Relaxed crystal structures

LiMn3C (Pm-3m), relaxed in r2SCAN:
{"group": "Pm-3m", "cell": {"a": 4.023}, "sites": [["Mn", "3c", 0, 0.5, 0.5], ["Li", "1a", 0, 0, 0], ["C", "1b", 0.5, 0.5, 0.5]]}

Mn3NiC (Pm-3m), relaxed in r2SCAN:
{"group": "Pm-3m", "cell": {"a": 3.892}, "sites": [["Mn", "3c", 0, 0.5, 0.5], ["Ni", "1a", 0, 0, 0], ["C", "1b", 0.5, 0.5, 0.5]]}
